Relaxed structures: Pd16ON31

A second O atom was put on N sites at different distances from the first, in O-doped PdN2. All runs used one cell of 48 atoms, in which the atoms and the lattice relaxed.

Pd16ON31 (R3), relaxed in r2SCAN:
{"group": "R3", "cell": {"a": 14.163, "c": 8.679}, "sites": [["N", "3a", 0, 0, 0.4155], ["N", "9b", 0.0236, 0.2968, 0.4758], ["N", "9b", 0.0241, 0.7971, 0.4772], ["N", "9b", 0.0367, 0.8933, 0.1417], ["N", "9b", 0.0599, 0.6902, 0.1899], ["N", "9b", 0.06, 0.1903, 0.1894], ["N", "9b", 0.1302, 0.4411, 0.1904], ["N", "9b", 0.1433, 0.0363, 0.8558], ["N", "9b", 0.1671, 0.3343, 0.7644], ["N", "9b", 0.1674, 0.3347, 0.906], ["N", "9b", 0.1903, 0.1304, 0.8097], ["O", "3a", 0, 0, 0.5671], ["Pd", "3a", 0, 0, 0.9992], ["Pd", "9b", 0.0002, 0.7499, 0.0008], ["Pd", "9b", 0.0003, 0.2505, 0.0007], ["Pd", "9b", 0.0855, 0.171, 0.6696], ["Pd", "9b", 0.1639, 0.082, 0.3347], ["Pd", "9b", 0.1667, 0.8333, 0.3333]]}

Pd16ON31 (R3), relaxed in PBEsol:
{"group": "R3", "cell": {"a": 13.812, "c": 8.448}, "sites": [["N", "3a", 0, 0, 0.4135], ["N", "9b", 0.0253, 0.3002, 0.4745], ["N", "9b", 0.0257, 0.8, 0.4755], ["N", "9b", 0.0334, 0.8919, 0.1409], ["N", "9b", 0.0582, 0.6919, 0.1916], ["N", "9b", 0.0584, 0.1919, 0.1915], ["N", "9b", 0.1331, 0.442, 0.1919], ["N", "9b", 0.1417, 0.0333, 0.8576], ["N", "9b", 0.1668, 0.3336, 0.9103], ["N", "9b", 0.167, 0.3339, 0.7592], ["N", "9b", 0.1921, 0.1337, 0.8081], ["O", "3a", 0, 0, 0.5731], ["Pd", "3a", 0, 0, 0.9993], ["Pd", "9b", 0, 0.2502, 0.0005], ["Pd", "9b", 0, 0.7499, 0.0006], ["Pd", "9b", 0.0852, 0.1706, 0.669], ["Pd", "9b", 0.1655, 0.0828, 0.3338], ["Pd", "9b", 0.1667, 0.3334, 0.3333]]}

Pd16ON31 (R3), relaxed in r2SCAN+rVV10:
{"group": "R3", "cell": {"a": 14.036, "c": 8.598}, "sites": [["N", "3a", 0, 0, 0.415], ["N", "9b", 0.0239, 0.2976, 0.4754], ["N", "9b", 0.0244, 0.7979, 0.4767], ["N", "9b", 0.0358, 0.8929, 0.1416], ["N", "9b", 0.0595, 0.6907, 0.1903], ["N", "9b", 0.0595, 0.1906, 0.1901], ["N", "9b", 0.131, 0.4413, 0.1907], ["N", "9b", 0.1429, 0.0356, 0.8564], ["N", "9b", 0.167, 0.3341, 0.7626], ["N", "9b", 0.1671, 0.3343, 0.9072], ["N", "9b", 0.1907, 0.1313, 0.8094], ["O", "3a", 0, 0, 0.5697], ["Pd", "3a", 0, 0, 0.9992], ["Pd", "9b", 0.0003, 0.7499, 0.0006], ["Pd", "9b", 0.0003, 0.2504, 0.0005], ["Pd", "9b", 0.0853, 0.9146, 0.6693], ["Pd", "9b", 0.1646, 0.0823, 0.3344], ["Pd", "9b", 0.1667, 0.8333, 0.3334]]}

Pd8ON15 (R-3), close pair, relaxed in r2SCAN:
{"group": "R-3", "cell": {"a": 14.195, "c": 8.663}, "sites": [["N", "18f", 0.0002, 0.5001, 0.4287], ["N", "18f", 0.0229, 0.796, 0.4768], ["N", "18f", 0.0235, 0.2974, 0.4759], ["N", "18f", 0.0369, 0.8935, 0.1432], ["N", "18f", 0.06, 0.1902, 0.1902], ["O", "6c", 0, 0, 0.4175], ["Pd", "3a", 0, 0, 0], ["Pd", "9e", 0, 0.5, 0], ["Pd", "18f", 0, 0.7499, 0.0001], ["Pd", "18f", 0.085, 0.1702, 0.6682]]}

Pd8ON15 (R-3), close pair, relaxed in PBEsol:
{"group": "R-3", "cell": {"a": 13.89, "c": 8.458}, "sites": [["N", "18f", 0.0007, 0.5003, 0.5754], ["N", "18f", 0.0244, 0.7986, 0.4753], ["N", "18f", 0.025, 0.3001, 0.4744], ["N", "18f", 0.0341, 0.8923, 0.1427], ["N", "18f", 0.0585, 0.1915, 0.1924], ["O", "6c", 0, 0, 0.4152], ["Pd", "3a", 0, 0, 0], ["Pd", "9e", 0, 0.5, 0], ["Pd", "18f", 0, 0.7501, 0], ["Pd", "18f", 0.0852, 0.1706, 0.6678]]}

Pd8ON15 (R-3), close pair, relaxed in r2SCAN+rVV10:
{"group": "R-3", "cell": {"a": 14.083, "c": 8.59}, "sites": [["N", "18f", 0, 0.5, 0.5725], ["N", "18f", 0.0233, 0.7967, 0.4764], ["N", "18f", 0.0239, 0.2981, 0.4755], ["N", "18f", 0.0361, 0.8931, 0.1429], ["N", "18f", 0.0596, 0.1906, 0.1907], ["O", "6c", 0, 0, 0.4167], ["Pd", "3a", 0, 0, 0], ["Pd", "9e", 0, 0.5, 0], ["Pd", "18f", 0, 0.25, 0.9999], ["Pd", "18f", 0.085, 0.1702, 0.6681]]}

Pd8ON15 (P1), middle pair, relaxed in r2SCAN:
48
Lattice="5.0072 5.0056 4.9964 -5.0042 5.0119 -5.0058 -4.9965 5.0025 4.9887" pbc="T T T"
N -4.645 4.655 -2.857
O -2.833 7.178 -2.828
Pd -5.052 7.516 -2.496
N -7.163 7.853 -2.152
O -2.832 5.332 -0.356
N -4.645 7.862 -0.364
Pd -2.498 2.535 0
Pd -0.034 5 0.002
Pd -2.482 7.575 -0.035
N -5.349 7.157 0.345
N -7.144 9.66 0.319
N -2.138 9.697 0.344
N -0.339 2.151 0.361
N -2.076 4.58 0.413
N -0.35 7.166 0.351
N -4.648 4.66 2.133
N -2.838 7.154 2.096
N -4.644 9.657 2.134
N -2.876 12.157 2.138
N 0.36 4.638 2.163
Pd -7.482 9.942 2.433
Pd -2.495 4.999 2.452
Pd 2.507 4.983 2.5
Pd -4.997 7.504 2.479
Pd 0.003 7.506 2.492
Pd -2.511 10.017 2.482
Pd -5.035 12.524 2.495
N -5.337 5.371 2.849
N -7.145 7.848 2.825
N -2.14 7.857 2.825
N -5.369 10.35 2.835
N -0.345 10.363 2.848
N 2.928 2.941 2.928
N -0.34 5.36 2.857
N -2.844 5.365 4.617
N 2.153 5.391 4.641
N -4.64 7.859 4.635
N -2.878 10.367 4.629
N -4.633 12.871 4.637
N 0.354 7.878 4.652
Pd -2.487 7.516 4.929
Pd -4.992 5.013 4.988
Pd 0.003 5.012 4.993
Pd -0.049 10.006 4.993
Pd -2.501 12.51 4.974
N -0.353 7.167 5.349
N -2.157 9.657 5.328
N -2.847 12.128 7.126

Pd8ON15 (P1), middle pair, relaxed in PBEsol:
48
Lattice="4.8802 4.8903 4.8795 -4.8811 4.8903 -4.8787 -4.8934 4.8912 4.8918" pbc="T T T"
N -4.512 4.523 -2.798
O -2.792 6.981 -2.782
Pd -4.93 7.343 -2.423
N -5.244 5.252 -2.063
N -6.972 7.698 -2.067
O -2.793 5.24 -0.358
N -4.524 7.698 -0.357
Pd -2.444 2.457 0.003
Pd -0.015 4.887 0.002
Pd -2.431 7.389 0.005
N -0.358 2.084 0.374
N -2.019 4.467 0.425
N -5.256 6.965 0.377
N -0.37 6.976 0.368
N -6.961 9.41 0.36
N -2.073 9.439 0.372
N 0.357 4.515 2.087
N -2.812 6.968 2.061
N 2.064 6.951 2.066
N -4.521 9.409 2.082
Pd -2.446 4.888 2.431
Pd 2.441 4.882 2.441
Pd -4.891 7.333 2.443
Pd -0.004 7.333 2.443
Pd -7.314 9.718 2.413
Pd -2.453 9.782 2.444
Pd -4.907 12.23 2.455
N -5.25 5.263 2.821
N -0.367 5.259 2.814
N -6.967 7.689 2.808
N -2.077 7.7 2.803
N -5.268 10.131 2.81
N 2.867 2.878 2.867
N -2.815 5.266 4.515
N 2.065 5.273 4.512
N -4.527 7.706 4.524
N 0.355 7.712 4.528
N -2.833 10.154 4.515
N -4.525 12.597 4.528
Pd -2.442 7.345 4.842
Pd -4.89 4.898 4.891
Pd -0.008 4.893 4.883
Pd -0.056 9.771 4.894
Pd -2.458 12.222 4.885
N -2.098 9.412 5.246
N -0.377 6.973 5.253
N 2.052 6.964 6.954
N 0.349 9.417 6.959

Pd8ON15 (P1), middle pair, relaxed in r2SCAN+rVV10:
48
Lattice="4.9599 4.9615 4.9518 -4.9588 4.9626 -4.954 -4.9526 4.9604 4.9456" pbc="T T T"
N -4.596 4.605 -2.832
O -2.822 7.099 -2.811
Pd -5.005 7.446 -2.467
N -7.089 7.793 -2.122
O -2.818 5.3 -0.359
N -4.598 7.794 -0.36
Pd -2.478 2.502 0.002
Pd -0.024 4.957 0.003
Pd -2.464 7.499 -0.018
N -7.073 9.562 0.335
N -0.346 2.126 0.364
N -2.054 4.537 0.418
N -5.31 7.083 0.355
N -0.357 7.091 0.357
N -2.114 9.592 0.355
N -4.602 4.609 2.11
N 0.36 4.595 2.135
N -2.827 7.082 2.084
N 2.117 7.061 2.111
N -4.593 9.564 2.116
N -2.854 12.041 2.111
Pd -2.475 4.957 2.443
Pd -7.417 9.858 2.423
Pd 2.482 4.947 2.478
Pd -4.952 7.437 2.462
Pd 0.003 7.438 2.473
Pd -2.487 9.926 2.468
Pd -4.98 12.409 2.478
N -5.299 5.327 2.832
N -0.346 5.32 2.837
N -7.075 7.788 2.812
N -2.116 7.795 2.817
N -5.324 10.265 2.822
N -0.351 10.275 2.835
N 2.904 2.917 2.903
N -2.829 5.327 4.576
N 2.122 5.343 4.59
N -4.596 7.798 4.589
N 0.358 7.81 4.604
N -2.856 10.285 4.584
N -4.589 12.761 4.594
Pd -4.948 4.968 4.944
Pd 0.003 4.966 4.949
Pd -2.468 7.448 4.894
Pd -2.482 12.395 4.94
Pd -0.047 9.916 4.953
N -0.356 7.092 5.308
N -2.132 9.562 5.294

Pd8ON15 (P1), far pair, relaxed in r2SCAN:
48
Lattice="5.0093 5.0078 5.0032 -4.9985 4.9948 -5.001 -5.001 4.997 5.0056" pbc="T T T"
N -4.639 4.64 -2.839
Pd -2.487 4.941 -2.488
Pd -5.058 7.499 -2.49
N -2.077 7.927 -2.065
N -2.843 5.345 -0.363
N -4.672 7.85 -0.357
Pd -2.544 7.516 -0.041
Pd -4.998 9.997 0.011
N -2.136 4.648 0.348
O -0.324 7.169 0.343
N -0.348 2.123 0.363
N -5.376 7.14 0.358
N -7.132 9.65 0.353
N -2.14 9.647 0.357
N -4.633 4.668 2.143
N -2.847 7.149 2.118
N 2.142 7.136 2.146
N 0.357 4.639 2.159
N -4.638 9.649 2.15
Pd -2.491 5.002 2.49
Pd -5.007 7.493 2.5
Pd -2.499 9.995 2.5
Pd 0.015 7.505 2.56
Pd -5.02 12.514 2.551
N -2.159 2.854 2.846
N -2.145 7.852 2.844
N -5.337 5.365 2.856
N -0.34 5.36 2.857
N -7.151 7.835 2.851
N -5.348 10.334 2.871
N -0.348 10.354 2.857
N -2.829 5.366 4.647
N -4.567 12.929 4.592
N 2.156 5.363 4.655
N -4.647 7.834 4.655
N 0.355 7.858 4.671
N -2.853 10.345 4.652
Pd -2.49 7.506 4.955
Pd 2.5 7.494 5.007
Pd -4.985 9.939 5
Pd 0.005 10.003 5.005
Pd -2.528 12.5 4.997
Pd -4.977 14.969 5.008
N -0.361 7.158 5.383
N -2.136 9.645 5.353
N 2.132 7.151 7.147
O -2.823 7.164 7.167
Pd -2.487 9.969 7.512

Pd8ON15 (P1), far pair, relaxed in PBEsol:
48
Lattice="4.8876 4.8791 4.8888 -4.8997 4.8887 -4.8863 -4.8955 4.8913 4.8845" pbc="T T T"
N -4.528 4.526 -2.797
Pd -2.443 4.838 -2.431
Pd -4.955 7.337 -2.433
N -2.041 7.751 -2.016
N -2.813 5.252 -0.375
N -4.561 7.7 -0.372
Pd -2.503 7.345 -0.022
Pd -4.908 9.774 0.003
N -0.373 2.067 0.374
N -2.077 4.528 0.363
N -5.281 6.958 0.373
O -0.358 6.972 0.362
N -6.979 9.412 0.368
N -2.094 9.401 0.362
N -4.526 4.53 2.075
N 0.36 4.512 2.081
N 2.06 6.948 2.079
N -2.823 6.962 2.061
N -4.53 9.41 2.071
O -7.704 11.86 2.084
Pd -2.448 4.891 2.436
Pd -4.902 7.329 2.439
Pd -2.461 9.769 2.441
Pd 0.002 7.333 2.492
Pd -4.917 12.221 2.461
N -2.096 2.816 2.804
N -5.258 5.258 2.811
N -0.364 5.256 2.809
N -6.978 7.692 2.807
N -2.088 7.699 2.798
N -5.265 10.126 2.817
N -0.383 10.137 2.815
N -2.806 5.259 4.52
N 2.076 5.251 4.518
N -4.533 7.686 4.516
N 0.361 7.697 4.536
N -2.826 10.132 4.52
N -4.478 12.643 4.472
Pd -2.443 7.336 4.839
Pd 2.434 7.32 4.89
Pd -4.89 9.725 4.876
Pd -0.013 9.768 4.888
Pd -2.472 12.212 4.885
Pd -4.902 14.65 4.89
N -2.085 9.402 5.247
N -0.384 6.961 5.263
N 2.059 6.953 6.959
Pd -2.453 9.76 7.33

Pd8ON15 (P1), far pair, relaxed in r2SCAN+rVV10:
48
Lattice="4.9669 4.9571 4.9576 -4.9579 4.9457 -4.9552 -4.9549 4.948 4.9545" pbc="T T T"
N -4.595 4.589 -2.823
Pd -2.468 4.897 -2.466
Pd -5.01 7.422 -2.471
N -2.06 7.849 -2.045
N -2.827 5.304 -0.364
N -4.622 7.779 -0.365
Pd -2.521 7.44 -0.031
Pd -4.954 9.899 0.006
N -0.357 2.103 0.367
N -2.111 4.599 0.353
N -5.33 7.059 0.362
O -0.332 7.082 0.352
N -7.068 9.544 0.355
N -2.116 9.543 0.357
N -4.59 4.605 2.116
N 0.362 4.585 2.129
N -2.833 7.068 2.098
N 2.115 7.061 2.121
N -4.59 9.548 2.117
Pd -2.47 4.952 2.467
Pd -4.958 7.419 2.471
Pd 0.018 7.429 2.53
Pd -2.477 9.898 2.476
Pd -4.968 12.384 2.509
N -2.133 2.833 2.829
N -5.301 5.311 2.835
N -0.342 5.312 2.835
N -7.078 7.77 2.83
N -2.118 7.784 2.826
N -5.307 10.243 2.842
N -0.352 10.26 2.836
N -4.522 12.801 4.541
N -2.814 5.316 4.597
N 2.134 5.315 4.602
N -4.597 7.769 4.597
N 0.363 7.789 4.615
N -2.833 10.252 4.601
Pd -2.465 7.432 4.909
Pd -4.94 9.846 4.948
Pd 2.483 7.423 4.959
Pd 0.006 9.904 4.957
Pd -2.493 12.376 4.952
Pd -4.936 14.831 4.958
N -0.365 7.076 5.331
N -2.11 9.544 5.308
O -2.813 7.078 7.086
N 2.11 7.069 7.073
Pd -2.465 9.879 7.436
